Relaxed crystal structures

MnZn8 (I4/mmm), relaxed in r2SCAN:
{"group": "I4/mmm", "cell": {"a": 8.109, "c": 3.85}, "sites": [["Mn", "2a", 0, 0, 0], ["Zn", "8h", 0.3327, 0.3327, 0], ["Zn", "8i", 0.3345, 0, 0]]}

Fe7Ni3 (C2/m), relaxed in r2SCAN:
{"group": "C2/m", "cell": {"a": 14.344, "b": 2.9, "c": 5.651, "beta": 101.34}, "sites": [["Fe", "2a", 0, 0, 0], ["Fe", "4i", 0.2005, 0, 0.6023], ["Fe", "4i", 0.3982, 0, 0.1984], ["Fe", "4i", 0.4002, 0, 0.7007], ["Ni", "2c", 0, 0, 0.5], ["Ni", "4i", 0.1978, 0, 0.103]]}

Fe7Ni3 (P4/mmm), relaxed in r2SCAN:
{"group": "P4/mmm", "cell": {"a": 2.496, "c": 18.437}, "sites": [["Ni", "1a", 0, 0, 0], ["Fe", "2h", 0.5, 0.5, 0.0961], ["Fe", "2g", 0, 0, 0.2021], ["Ni", "2h", 0.5, 0.5, 0.2981], ["Fe", "2g", 0, 0, 0.3939], ["Fe", "1d", 0.5, 0.5, 0.5]]}
